Relaxed surfaces of ClBr2Rb3 (P-3m1)

Miller indices refer to the conventional cell with roughly a = 5.7 Å, c = 7.0 Å. A slab's termination, or an adsorbate's site, needn't be the most stable one. Unless it was free, the lattice is the bulk crystal's, which may come from another functional.

A (12-32) slab (14 Br, 7 Cl and 21 Rb atoms), relaxed in r2SCAN+rVV10:
42
Lattice="8.9958 0 0 1.8378 13.1959 0 0 0 25.7851" pbc="T T F"
Br 3.388 4.549 7.884
Br 6.965 8.988 7.872
Rb 9.594 6.7 8.026
Rb 4.236 11.217 7.989
Cl 8.795 0.19 8.108
Rb 6.199 2.428 8.06
Br 3.703 0.675 9.533
Br 1.888 9.43 9.531
Rb 0.984 2.824 9.648
Cl 7.28 5.064 9.625
Rb 4.643 7.237 9.579
Rb 8.239 11.657 9.555
Br 7.186 1.487 11.288
Rb 4.459 3.664 11.261
Br 1.775 5.864 11.255
Rb 8.04 8.08 11.277
Cl 5.395 10.263 11.285
Rb 2.764 12.48 11.258
Cl 1.789 2.191 12.893
Rb 8.121 4.422 12.897
Br 5.392 6.586 12.909
Rb 2.708 8.789 12.893
Br 9.021 10.991 12.876
Rb 6.291 13.155 12.888
Rb 8.115 0.718 14.525
Br 5.389 2.894 14.497
Rb 2.653 5.097 14.528
Cl 9.018 7.314 14.5
Rb 6.372 9.497 14.508
Br 3.642 11.713 14.53
Rb 2.595 1.557 16.137
Rb 6.174 5.92 16.23
Rb 9.77 10.34 16.206
Cl 7.133 12.513 16.16
Br 8.872 3.706 16.252
Br 3.528 8.147 16.255
Rb 6.375 1.953 17.725
Cl 3.78 4.192 17.677
Rb 1.18 6.36 17.796
Rb 4.819 10.877 17.759
Br 7.447 8.589 17.913
Br 2.029 13.028 17.901

A (21-30) slab (12 Br, 6 Cl and 18 Rb atoms), relaxed in r2SCAN+rVV10:
36
Lattice="6.9805 0 0 0 15.0123 0 0 0 26.4246" pbc="T T F"
Br 2.807 13.963 7.799
Rb 6.329 13.911 8.036
Rb 3.633 10.773 8.587
Cl 0.153 10.795 8.693
Br 4.676 7.521 9.078
Rb 1.135 7.585 9.215
Br 2.271 4.303 9.732
Rb 5.813 4.285 9.866
Rb 3.3 1.07 10.36
Cl 6.835 1.061 10.42
Rb 1.203 12.827 11.124
Br 4.719 12.855 11.095
Br 2.365 9.648 11.678
Rb 5.879 9.637 11.665
Rb 3.457 6.432 12.215
Cl 6.94 6.446 12.235
Rb 1.12 3.222 12.897
Br 4.64 3.206 12.899
Br 2.341 0.011 13.525
Rb 5.86 15.008 13.528
Cl 0.04 11.783 14.19
Rb 3.524 11.797 14.21
Br 4.615 8.582 14.747
Rb 1.101 8.592 14.76
Br 2.262 5.374 15.329
Rb 5.778 5.402 15.301
Cl 0.146 2.156 16.004
Rb 3.681 2.147 16.064
Rb 1.167 13.944 16.559
Br 4.71 13.926 16.693
Rb 5.845 10.644 17.21
Br 2.305 10.709 17.347
Cl 6.827 7.434 17.732
Rb 3.348 7.457 17.838
Rb 0.652 4.318 18.389
Br 4.173 4.266 18.625

A (10-14) slab (14 Br, 7 Cl and 21 Rb atoms), relaxed in r2SCAN+rVV10:
42
Lattice="5.6741 0 0 0 20.8584 0 0 0 25.8623" pbc="T T F"
Br 2.837 2.019 7.914
Br 2.837 9.026 7.923
Rb 2.837 5.538 8.025
Rb 2.837 19.319 7.952
Rb 2.837 12.507 8.146
Cl 2.837 15.932 8.096
Br 0 4.768 9.594
Rb 0 8.293 9.64
Cl 0 11.719 9.63
Rb 0 15.182 9.563
Br 0 18.644 9.57
Rb 0 1.302 9.667
Rb 2.837 3.488 11.327
Cl 2.837 6.958 11.299
Rb 2.837 10.382 11.257
Br 2.837 13.894 11.313
Rb 2.837 17.381 11.309
Br 2.837 20.854 11.315
Cl 0 2.336 12.931
Rb 0 5.808 12.878
Br 0 9.283 12.931
Rb 0 12.765 12.931
Br 0 16.247 12.931
Rb 0 19.723 12.984
Rb 2.837 1.184 14.535
Br 2.837 4.676 14.547
Br 2.837 11.637 14.549
Rb 2.837 8.149 14.554
Rb 2.837 15.148 14.606
Cl 2.837 18.573 14.563
Rb 0 3.37 16.196
Cl 0 13.812 16.233
Rb 0 17.238 16.223
Br 0 6.887 16.292
Rb 0 10.349 16.299
Br 0 20.763 16.269
Rb 2.837 13.024 17.716
Cl 2.837 9.599 17.766
Rb 2.837 19.993 17.837
Br 2.837 2.653 17.948
Rb 2.837 6.212 17.91
Br 2.837 16.505 17.939

A (10-10) slab (6 Br, 3 Cl and 9 Rb atoms), relaxed in r2SCAN+rVV10:
18
Lattice="5.6741 0 0 0 6.9805 0 0 0 29.0038" pbc="T T F"
Br 0 2.626 7.848
Rb 0 6.164 8.049
Rb 2.837 3.342 9.533
Cl 2.837 6.87 9.587
Br 0 4.676 11.237
Rb 0 1.156 11.256
Br 2.837 2.313 12.855
Rb 2.837 5.848 12.854
Cl 0 0 14.502
Rb 0 3.49 14.502
Rb 2.837 1.133 16.15
Br 2.837 4.667 16.149
Rb 0 5.825 17.747
Br 0 2.305 17.767
Cl 2.837 0.11 19.417
Rb 2.837 3.638 19.471
Rb 0 0.817 20.955
Br 0 4.354 21.156

A (01-11) slab (16 Br, 8 Cl and 24 Rb atoms), relaxed in r2SCAN+rVV10:
48
Lattice="8.9958 0 0 3.579 10.7691 0 0 0 31.9727" pbc="T T F"
Cl 0.034 0.025 8.15
Rb 4.391 7.784 8.576
Rb 2.505 1.923 8.65
Br 5.06 4.335 9.054
Br 7.222 9.561 9.231
Rb 6.414 0.882 9.71
Rb 7.895 6.321 10.023
Br 9.007 3.162 10.578
Br 10.749 8.202 10.6
Rb 4.503 10.458 11.301
Rb 2.753 5.06 11.444
Cl 3.565 1.805 11.946
Cl 5.364 7.193 11.971
Rb 6.209 3.873 12.597
Rb 8.04 9.329 12.612
Br 7.171 0.616 13.217
Br 8.923 5.994 13.348
Rb 9.847 2.701 13.97
Rb 11.626 8.1 13.967
Br 5.353 10.184 14.649
Br 3.584 4.785 14.684
Rb 4.515 1.479 15.293
Rb 6.292 6.891 15.283
Cl 7.145 3.559 15.98
Cl 8.96 9.026 15.993
Rb 8.011 0.337 16.68
Rb 9.813 5.695 16.69
Br 1.756 2.401 17.323
Br 3.525 7.8 17.289
Rb 4.479 4.486 18.006
Rb 6.258 9.884 18.003
Br 7.182 6.591 18.625
Br 5.355 1.201 18.756
Rb 8.065 3.256 19.361
Rb 9.896 8.712 19.376
Cl 8.961 0.011 20.027
Cl 10.741 5.392 20.002
Rb 4.356 7.525 20.528
Rb 2.607 2.127 20.671
Br 5.356 4.383 21.372
Br 7.099 9.423 21.395
Rb 8.21 6.264 21.95
Rb 6.112 0.935 22.263
Br 8.883 3.024 22.742
Br 11.045 8.25 22.919
Rb 4.604 10.662 23.323
Rb 2.718 4.802 23.397
Cl 3.497 1.791 23.823

A (02-23) slab (28 Br, 14 Cl and 42 Rb atoms), relaxed in r2SCAN+rVV10:
84
Lattice="11.3482 0 0 -2.8371 20.3035 0 0 0 27.7262" pbc="T T F"
Cl -0.001 0.064 8.096
Rb 2.603 1.809 8.221
Rb 8.745 1.81 8.223
Br 5.673 3.544 8.329
Br 0 3.994 8.453
Rb 2.868 5.835 8.85
Rb 8.481 5.839 8.85
Br -0.001 7.947 8.992
Br 5.674 7.853 8.985
Rb 2.829 9.972 9.377
Rb 8.52 9.989 9.374
Cl 0.003 11.907 9.763
Cl 5.67 11.872 9.75
Rb 2.833 13.859 10.002
Rb 8.515 13.91 10.029
Br 0.006 15.905 10.124
Br 5.667 15.895 10.122
Rb 8.51 18.016 10.196
Rb 2.838 17.819 10.587
Br 0.168 19.956 10.743
Br 5.507 19.954 10.743
Rb 0 1.625 11.021
Rb 5.674 1.736 11.213
Cl 2.859 3.596 11.328
Cl 8.49 3.596 11.327
Rb -0.001 5.55 11.613
Rb 5.675 5.534 11.66
Br 2.843 7.527 11.875
Br 8.505 7.53 11.876
Rb -0.001 9.53 12.152
Rb 5.675 9.526 12.158
Br 2.838 11.516 12.475
Br 8.509 11.518 12.471
Rb 5.676 13.546 12.691
Rb -0.002 13.552 12.696
Cl 2.837 15.488 13.011
Cl 8.51 15.485 13.025
Rb -0.026 17.434 13.256
Rb 5.7 17.431 13.256
Br 8.511 19.439 13.454
Br 2.837 19.457 13.639
Rb 2.837 1.168 13.863
Rb 8.511 1.168 13.863
Br 0 3.182 14.087
Br 5.675 3.2 14.272
Rb 2.863 5.205 14.47
Rb 8.486 5.208 14.471
Cl 0 7.151 14.715
Cl 5.675 7.155 14.701
Rb 2.839 9.088 15.03
Rb 8.509 9.093 15.035
Br -0.001 11.123 15.251
Br 5.676 11.121 15.255
Rb 2.838 13.109 15.574
Rb 8.51 13.113 15.568
Br 5.68 15.109 15.85
Br -0.006 15.112 15.851
Rb 2.838 17.089 16.113
Rb 8.51 17.105 16.066
Cl -0.021 19.043 16.398
Cl 5.696 19.043 16.399
Rb 0 0.6 16.514
Rb 5.674 0.711 16.705
Br 2.669 2.683 16.983
Br 8.678 2.685 16.983
Rb -0.001 4.821 17.139
Rb 5.675 4.623 17.53
Br 2.831 6.734 17.602
Br 8.518 6.745 17.605
Rb 5.67 8.729 17.697
Rb 0.004 8.781 17.725
Cl 2.834 10.732 17.964
Cl 8.516 10.767 17.976
Rb 0.008 12.667 18.349
Rb 5.665 12.65 18.352
Br 2.838 14.693 18.735
Br 8.511 14.786 18.741
Rb -0.031 16.804 18.877
Rb 5.704 16.8 18.876
Br 2.837 18.645 19.273
Br 8.512 19.095 19.398
Rb 3.071 0.527 19.505
Rb 8.278 0.525 19.504
Cl 5.675 2.272 19.631

A (01-13) slab (20 Br, 10 Cl and 30 Rb atoms), relaxed in r2SCAN+rVV10:
60
Lattice="11.3482 0 0 -2.8371 16.311 0 0 0 26.415" pbc="T T F"
Cl 8.512 16.272 8.125
Rb 5.914 14.521 8.249
Rb -0.239 14.519 8.252
Br 2.838 12.757 8.492
Br 8.51 12.312 8.562
Rb 0.008 10.402 9.016
Rb 5.668 10.399 9.026
Br 2.834 8.453 9.244
Br 8.518 8.367 9.267
Rb -0.003 6.35 9.735
Rb 5.679 6.402 9.801
Rb -0.005 2.38 10.175
Cl 2.901 4.493 10.151
Cl 8.447 4.465 10.164
Rb 5.674 2.569 10.478
Br 3.007 0.435 10.727
Br 8.339 0.432 10.727
Rb 8.512 14.799 11.116
Rb 2.835 14.716 11.343
Br -0.014 12.797 11.464
Br 5.688 12.804 11.462
Rb 2.845 10.823 11.81
Rb 8.504 10.804 11.799
Cl 0.013 8.899 12.076
Cl 5.662 8.889 12.108
Rb 2.844 6.909 12.43
Rb 8.507 6.9 12.434
Br 0.003 4.9 12.772
Br 5.672 4.958 12.96
Rb 2.837 2.947 13.207
Rb 8.511 2.947 13.207
Br 0.002 0.937 13.455
Br 5.671 0.995 13.643
Rb -0.007 15.297 13.985
Rb 5.678 15.306 13.981
Cl 2.824 13.307 14.339
Cl 8.523 13.316 14.306
Rb -0.008 11.383 14.605
Rb 5.682 11.402 14.616
Br 2.851 9.409 14.951
Br 8.498 9.402 14.953
Rb 0.002 7.489 15.072
Rb 5.674 7.406 15.299
Br 2.667 5.46 15.688
Br 8.683 5.463 15.688
Rb 0 3.326 15.937
Rb 5.679 3.515 16.24
Cl 2.773 1.402 16.264
Cl 8.576 1.43 16.251
Rb 8.506 15.804 16.614
Rb 2.84 15.856 16.68
Br 5.667 13.839 17.148
Br 0.003 13.753 17.171
Rb 2.829 11.804 17.399
Rb 8.518 11.806 17.389
Br -0.001 9.449 17.923
Br 5.675 9.894 17.853
Rb 3.076 7.687 18.163
Rb 8.271 7.685 18.166
Cl 5.673 5.934 18.29

A (21-30) slab (24 Br, 12 Cl and 36 Rb atoms), relaxed in r2SCAN+rVV10 with the first 28 atoms held:
72
Lattice="6.9805 0 0 0 30.0246 0 0 0 27.0437" pbc="T T F"
Cl 0 10.723 11.665
Rb 3.49 10.723 11.665
Cl 0 25.735 11.665
Rb 3.49 25.735 11.665
Rb 1.113 7.506 12.284
Br 4.657 7.506 12.284
Rb 1.113 22.518 12.284
Br 4.657 22.518 12.284
Br 2.323 4.289 12.903
Rb 5.868 4.289 12.903
Br 2.323 19.301 12.903
Rb 5.868 19.301 12.903
Cl 0 1.072 13.522
Rb 3.49 1.072 13.522
Cl 0 16.085 13.522
Rb 3.49 16.085 13.522
Rb 1.113 12.868 14.141
Br 4.657 12.868 14.141
Rb 1.113 27.88 14.141
Br 4.657 27.88 14.141
Br 2.323 9.651 14.76
Rb 5.868 9.651 14.76
Br 2.323 24.663 14.76
Rb 5.868 24.663 14.76
Cl 0 6.434 15.379
Rb 3.49 6.434 15.379
Cl 0 21.446 15.379
Rb 3.49 21.446 15.379
Rb 3.931 29.962 7.934
Cl 0.391 29.973 8.051
Br 5.067 11.8 8.434
Rb 1.569 11.777 8.498
Br 4.781 26.774 8.499
Rb 1.247 26.855 8.627
Br 2.434 8.582 9.107
Br 2.368 23.578 9.125
Rb 5.965 8.602 9.271
Rb 5.91 23.57 9.266
Rb 3.456 5.404 9.834
Rb 3.481 20.381 9.827
Cl 6.967 5.403 9.923
Cl 6.971 20.4 9.925
Br 4.489 2.184 10.324
Rb 0.941 2.162 10.372
Br 4.578 17.156 10.366
Rb 1.034 17.224 10.501
Rb 5.661 13.909 11.012
Br 2.149 13.958 10.965
Br 2.423 28.938 11.074
Rb 5.94 28.922 11.063
Rb 1.32 3.248 16.031
Br 4.558 18.243 15.97
Rb 1.04 18.259 15.981
Br 4.832 3.199 16.079
Rb 5.946 29.957 16.543
Br 2.402 0 16.678
Br 2.491 14.973 16.72
Rb 6.04 14.995 16.672
Cl 0.013 11.754 17.121
Cl 0.009 26.782 17.119
Rb 3.525 11.753 17.21
Rb 3.499 26.801 17.217
Rb 1.016 8.555 17.773
Rb 1.071 23.611 17.777
Br 4.546 8.575 17.937
Br 4.613 23.603 17.919
Rb 5.734 20.326 18.417
Rb 5.411 5.38 18.546
Br 2.2 20.408 18.545
Br 1.914 5.357 18.61
Cl 6.589 17.208 18.993
Rb 3.05 17.219 19.11

A (12-31) slab (24 Br, 12 Cl and 36 Rb atoms), relaxed in r2SCAN+rVV10 with the first 26 atoms held:
72
Lattice="12.0546 0 0 0.0721 17.9914 0 0 0 26.6691" pbc="T T F"
Cl 8.048 1.806 11.54
Cl 8.085 10.801 11.54
Rb 4.733 2.745 11.852
Rb 4.769 11.74 11.852
Br 1.361 3.608 12.139
Br 1.398 12.604 12.139
Rb 10.07 4.506 12.437
Rb 10.106 13.502 12.437
Br 6.723 5.403 12.735
Br 6.759 14.399 12.735
Rb 3.351 6.267 13.022
Rb 3.387 15.263 13.022
Cl 0.036 7.206 13.335
Cl 0.072 16.202 13.335
Rb 8.775 8.145 13.647
Rb 8.812 17.141 13.647
Br 5.368 0.013 13.934
Br 5.404 9.009 13.934
Rb 2.021 0.911 14.232
Rb 2.057 9.906 14.232
Br 10.729 1.808 14.53
Br 10.765 10.804 14.53
Rb 7.357 2.672 14.817
Rb 7.394 11.668 14.817
Cl 4.042 3.611 15.129
Cl 4.078 12.607 15.129
Cl 0.04 0.036 8.144
Rb 9.058 0.872 8.258
Br 5.681 1.692 8.378
Rb 8.754 9.953 8.379
Br 5.585 10.73 8.442
Rb 2.225 2.328 8.67
Rb 2.395 11.812 8.854
Br 10.975 12.323 8.976
Br 10.768 3.677 9.076
Rb 7.354 4.375 9.509
Rb 7.348 13.457 9.514
Cl 4.056 5.324 9.839
Cl 4.144 14.336 9.862
Rb 0.757 15.466 9.878
Rb 0.799 6.182 10.079
Br 9.369 7.284 10.175
Br 9.314 16.128 10.283
Rb 5.829 8.046 10.603
Rb 5.971 17.153 10.594
Br 2.564 9.046 10.841
Br 2.688 0.009 11.058
Rb 11.381 0.911 11.232
Rb 11.368 9.873 11.403
Rb 0.795 13.535 15.267
Rb 0.71 4.505 15.437
Br 9.403 5.408 15.611
Br 9.599 14.362 15.828
Rb 6.191 6.255 16.075
Rb 6.334 15.362 16.066
Br 2.849 7.28 16.386
Br 2.794 16.124 16.494
Rb 11.364 17.226 16.59
Cl 8.035 0.093 16.83
Rb 11.406 7.942 16.791
Cl 8.019 9.072 16.807
Rb 4.737 1.042 17.16
Rb 4.815 9.951 17.155
Br 1.323 1.74 17.593
Br 1.188 11.085 17.693
Rb 9.768 11.596 17.815
Rb 9.866 3.089 17.999
Br 6.577 12.678 18.227
Br 6.41 3.724 18.292
Rb 3.409 13.455 18.29
Rb 3.033 4.545 18.411
Cl 12.051 5.381 18.525

A (10-15) slab (32 Br, 16 Cl and 48 Rb atoms), relaxed in r2SCAN+rVV10 with the first 34 atoms held:
96
Lattice="11.3482 0 0 2.8371 25.542 0 0 0 26.6437" pbc="T T F"
Br 5.674 4.424 11.535
Br 11.348 4.424 11.535
Rb 5.674 7.906 11.804
Rb 11.348 7.906 11.804
Cl 5.674 11.361 11.979
Cl 11.348 11.361 11.979
Rb 5.674 14.817 12.154
Rb 11.348 14.817 12.154
Br 5.674 18.299 12.423
Br 11.348 18.299 12.423
Rb 5.674 21.769 12.65
Rb 11.348 21.769 12.65
Br 5.674 25.239 12.878
Br 11.348 25.239 12.878
Rb 2.837 3.179 13.147
Rb 8.511 3.179 13.147
Cl 2.837 6.635 13.322
Cl 8.511 6.635 13.322
Rb 2.837 10.09 13.497
Rb 8.511 10.09 13.497
Br 2.837 13.572 13.766
Br 8.511 13.572 13.766
Rb 2.837 17.042 13.993
Rb 8.511 17.042 13.993
Br 2.837 20.512 14.221
Br 8.511 20.512 14.221
Rb 2.837 23.994 14.49
Rb 8.511 23.994 14.49
Cl 5.674 1.908 14.665
Cl 11.348 1.908 14.665
Rb 5.674 5.363 14.84
Rb 11.348 5.363 14.84
Br 5.674 8.845 15.109
Br 11.348 8.845 15.109
Cl 2.838 25.487 8.145
Rb 11.349 3.121 8.174
Rb 5.674 3.579 8.191
Br 11.348 6.686 8.309
Br 5.674 6.856 8.358
Rb 11.348 10.189 8.651
Rb 5.674 10.274 8.705
Br 11.348 13.64 8.735
Br 5.674 13.679 8.777
Rb 5.674 17.124 9.174
Rb 11.348 17.107 9.178
Rb 5.388 23.781 9.19
Rb 11.636 23.775 9.182
Cl 11.379 20.448 9.3
Cl 5.645 20.453 9.32
Br 2.984 2.251 9.554
Br 8.365 2.253 9.553
Rb 2.81 5.847 10.008
Rb 8.538 5.848 10.008
Br 2.83 9.289 10.173
Br 8.518 9.291 10.173
Rb 2.818 12.829 10.429
Rb 8.53 12.836 10.428
Cl 2.84 16.202 10.636
Cl 8.509 16.224 10.63
Rb 2.83 19.633 10.8
Rb 8.519 19.725 10.757
Br 8.514 23.184 10.848
Br 2.836 22.999 11.207
Rb 11.347 0.891 11.293
Rb 5.675 0.966 11.449
Rb 5.673 12.304 15.195
Rb 11.35 12.378 15.35
Br 11.35 15.812 15.437
Br 5.672 15.627 15.796
Rb 11.355 19.178 15.844
Rb 5.666 19.086 15.887
Cl 5.677 22.587 16.014
Cl 11.345 22.609 16.007
Rb 2.818 0.433 16.216
Rb 8.53 0.441 16.215
Br 2.83 3.978 16.471
Br 8.518 3.98 16.471
Rb 2.81 7.422 16.636
Rb 8.538 7.423 16.636
Br 2.983 11.017 17.09
Br 8.364 11.019 17.09
Cl 2.806 18.363 17.344
Cl 8.541 18.358 17.324
Rb 2.549 15.036 17.462
Rb 8.797 15.03 17.454
Rb 2.837 21.704 17.466
Rb 8.511 21.688 17.47
Rb 5.674 2.995 17.939
Br 8.511 25.132 17.867
Br 2.837 25.171 17.908
Rb 11.348 3.08 17.993
Br 5.674 6.413 18.285
Br 11.348 6.583 18.334
Rb 5.674 9.69 18.453
Rb 11.348 10.148 18.469
Cl 11.348 13.324 18.498

A (11-22) slab (10 Br, 5 Cl and 15 Rb atoms), relaxed in r2SCAN+rVV10 with the first 10 atoms held:
30
Lattice="8.9958 0 0 0 9.8278 0 0 0 27.6369" pbc="T T F"
Rb 4.491 1.638 12.319
Br 0.035 6.552 12.353
Rb 0.974 3.276 13.117
Br 5.43 8.19 13.082
Cl 1.838 0 13.818
Rb 6.336 4.914 13.818
Rb 2.701 6.552 14.52
Br 7.241 1.638 14.555
Br 3.641 3.276 15.284
Rb 8.181 8.19 15.318
Br 3.68 5.819 8.003
Rb 4.716 2.6 8.508
Rb 1.117 4.644 9.626
Cl 5.599 9.615 9.651
Br 1.89 1.483 10.072
Rb 6.089 6.48 10.195
Br 7.191 3.34 10.761
Rb 2.887 8.151 10.76
Rb 8.146 0.102 11.612
Cl 3.596 4.879 11.797
Cl 0.08 4.949 15.84
Rb 4.526 9.726 16.025
Rb 0.788 1.677 16.877
Br 5.481 6.488 16.876
Rb 6.582 3.348 17.442
Br 1.786 8.345 17.565
Cl 7.072 0.213 17.986
Rb 2.559 5.184 18.011
Rb 7.955 7.228 19.129
Br 8.992 4.009 19.634

A (01-12) slab (10 Br, 5 Cl and 15 Rb atoms), relaxed in r2SCAN+rVV10:
30
Lattice="5.6741 0 0 0 12.0546 0 0 0 27.3645" pbc="T T F"
Br 2.837 4.042 7.912
Br 2.837 12.023 7.906
Rb 0 1.975 8.03
Rb 0 6.099 8.019
Cl 2.837 8.043 8.142
Rb 0 10.016 8.096
Cl 0 0 10.796
Rb 2.837 1.977 10.814
Br 0 4.012 10.822
Rb 2.837 6.016 10.834
Rb 2.837 10.078 10.792
Br 0 8.035 10.883
Rb 0 2.034 13.629
Br 2.837 0.002 13.651
Cl 2.837 4.006 13.682
Rb 0 5.978 13.735
Br 2.837 8.01 13.714
Rb 0 10.034 13.682
Rb 2.837 1.996 16.531
Br 0 4 16.542
Br 0 12.032 16.481
Rb 2.837 6.035 16.55
Cl 0 8.012 16.568
Rb 2.837 9.989 16.572
Cl 2.837 12.024 19.223
Rb 0 1.913 19.346
Rb 0 6.037 19.334
Rb 0 10.052 19.268
Br 2.837 3.971 19.453
Br 2.837 8.044 19.458
